Relaxed structures: Fr2TlAlF6

In Fr2TlAlF6, one Al atom in 4 was replaced by Si, Zn or Ge. All runs used one cell of 40 atoms, in which the atoms and the lattice relaxed.

Fr2TlAlF6 (Fm-3m), relaxed in r2SCAN:
{"group": "Fm-3m", "cell": {"a": 9.135}, "sites": [["Al", "4b", 0, 0, 0.5], ["F", "24e", 0, 0, 0.3001], ["Fr", "8c", 0.25, 0.25, 0.25], ["Tl", "4a", 0, 0, 0]]}

Si substituting for Al in Fr2TlAlF6 (Fm-3m), 1 in 4, relaxed in r2SCAN:
{"group": "Pm-3m", "cell": {"a": 9.212}, "sites": [["Al", "3d", 0, 0, 0.5], ["F", "6e", 0, 0, 0.302], ["F", "6f", 0.3154, 0.5, 0.5], ["F", "12h", 0, 0.1986, 0.5], ["Fr", "8g", 0.245, 0.245, 0.245], ["Si", "1b", 0.5, 0.5, 0.5], ["Tl", "1a", 0, 0, 0], ["Tl", "3c", 0, 0.5, 0.5]]}

Si substituting for Al in Fr2TlAlF6 (Fm-3m), 1 in 4, relaxed in PBEsol:
{"group": "Pm-3m", "cell": {"a": 9.168}, "sites": [["Al", "3d", 0, 0, 0.5], ["F", "6e", 0, 0, 0.3003], ["F", "6f", 0.3132, 0.5, 0.5], ["F", "12h", 0, 0.2005, 0.5], ["Fr", "8g", 0.2446, 0.2446, 0.2446], ["Si", "1b", 0.5, 0.5, 0.5], ["Tl", "1a", 0, 0, 0], ["Tl", "3c", 0, 0.5, 0.5]]}

Si substituting for Al in Fr2TlAlF6 (Fm-3m), 1 in 4, relaxed in r2SCAN+D3(BJ):
{"group": "Pm-3m", "cell": {"a": 9.171}, "sites": [["Al", "3d", 0, 0, 0.5], ["F", "6e", 0, 0, 0.3014], ["F", "6f", 0.3146, 0.5, 0.5], ["F", "12h", 0, 0.1993, 0.5], ["Fr", "8g", 0.2453, 0.2453, 0.2453], ["Si", "1b", 0.5, 0.5, 0.5], ["Tl", "1a", 0, 0, 0], ["Tl", "3c", 0, 0.5, 0.5]]}

Si substituting for Al in Fr2TlAlF6 (Fm-3m), 1 in 4, relaxed in HSE06:
{"group": "Pm-3m", "cell": {"a": 9.324}, "sites": [["Al", "3d", 0, 0, 0.5], ["F", "6e", 0, 0, 0.3034], ["F", "6f", 0.3178, 0.5, 0.5], ["F", "12h", 0, 0.1964, 0.5], ["Fr", "8g", 0.2447, 0.2447, 0.2447], ["Si", "1b", 0.5, 0.5, 0.5], ["Tl", "1a", 0, 0, 0], ["Tl", "3c", 0, 0.5, 0.5]]}

Zn substituting for Al in Fr2TlAlF6 (Fm-3m), 1 in 4, spin-polarized, relaxed in r2SCAN:
{"group": "Pm-3m", "cell": {"a": 9.108}, "sites": [["Al", "3d", 0, 0, 0.5], ["F", "6e", 0, 0, 0.3004], ["F", "6f", 0.2796, 0.5, 0.5], ["F", "12h", 0, 0.2012, 0.5], ["Fr", "8g", 0.2504, 0.2504, 0.2504], ["Tl", "1a", 0, 0, 0], ["Tl", "3c", 0, 0.5, 0.5], ["Zn", "1b", 0.5, 0.5, 0.5]]}

Zn substituting for Al in Fr2TlAlF6 (Fm-3m), 1 in 4, spin-polarized, relaxed in PBEsol:
{"group": "Pm-3m", "cell": {"a": 9.061}, "sites": [["Al", "3d", 0, 0, 0.5], ["F", "6e", 0, 0, 0.2985], ["F", "6f", 0.2783, 0.5, 0.5], ["F", "12h", 0, 0.203, 0.5], ["Fr", "8g", 0.2503, 0.2503, 0.2503], ["Tl", "1a", 0, 0, 0], ["Tl", "3c", 0, 0.5, 0.5], ["Zn", "1b", 0.5, 0.5, 0.5]]}

Zn substituting for Al in Fr2TlAlF6 (Fm-3m), 1 in 4, spin-polarized, relaxed in r2SCAN+D3(BJ):
{"group": "Pm-3m", "cell": {"a": 9.069}, "sites": [["Al", "3d", 0, 0, 0.5], ["F", "6e", 0, 0, 0.2999], ["F", "6f", 0.2791, 0.5, 0.5], ["F", "12h", 0, 0.2017, 0.5], ["Fr", "8g", 0.2506, 0.2506, 0.2506], ["Tl", "1a", 0, 0, 0], ["Tl", "3c", 0, 0.5, 0.5], ["Zn", "1b", 0.5, 0.5, 0.5]]}

Ge substituting for Al in Fr2TlAlF6 (Fm-3m), 1 in 4, relaxed in r2SCAN:
{"group": "Pm-3m", "cell": {"a": 9.203}, "sites": [["Al", "3d", 0, 0, 0.5], ["F", "6e", 0, 0, 0.3003], ["F", "6f", 0.2866, 0.5, 0.5], ["F", "12h", 0, 0.1983, 0.5], ["Fr", "8g", 0.247, 0.247, 0.247], ["Ge", "1b", 0.5, 0.5, 0.5], ["Tl", "1a", 0, 0, 0], ["Tl", "3c", 0, 0.5, 0.5]]}

Ge substituting for Al in Fr2TlAlF6 (Fm-3m), 1 in 4, relaxed in PBEsol:
{"group": "Pm-3m", "cell": {"a": 9.154}, "sites": [["Al", "3d", 0, 0, 0.5], ["F", "6e", 0, 0, 0.2988], ["F", "6f", 0.2844, 0.5, 0.5], ["F", "12h", 0, 0.2, 0.5], ["Fr", "8g", 0.2477, 0.2477, 0.2477], ["Ge", "1b", 0.5, 0.5, 0.5], ["Tl", "1a", 0, 0, 0], ["Tl", "3c", 0, 0.5, 0.5]]}

Ge substituting for Al in Fr2TlAlF6 (Fm-3m), 1 in 4, relaxed in r2SCAN+D3(BJ):
{"group": "Pm-3m", "cell": {"a": 9.161}, "sites": [["Al", "3d", 0, 0, 0.5], ["F", "6e", 0, 0, 0.2998], ["F", "6f", 0.2859, 0.5, 0.5], ["F", "12h", 0, 0.1989, 0.5], ["Fr", "8g", 0.2472, 0.2472, 0.2472], ["Ge", "1b", 0.5, 0.5, 0.5], ["Tl", "1a", 0, 0, 0], ["Tl", "3c", 0, 0.5, 0.5]]}

Ge substituting for Al in Fr2TlAlF6 (Fm-3m), 1 in 4, relaxed in HSE06:
{"group": "Pm-3m", "cell": {"a": 9.296}, "sites": [["Al", "3d", 0, 0, 0.5], ["F", "6e", 0, 0, 0.3018], ["F", "6f", 0.2893, 0.5, 0.5], ["F", "12h", 0, 0.1965, 0.5], ["Fr", "8g", 0.2464, 0.2464, 0.2464], ["Ge", "1b", 0.5, 0.5, 0.5], ["Tl", "1a", 0, 0, 0], ["Tl", "3c", 0, 0.5, 0.5]]}
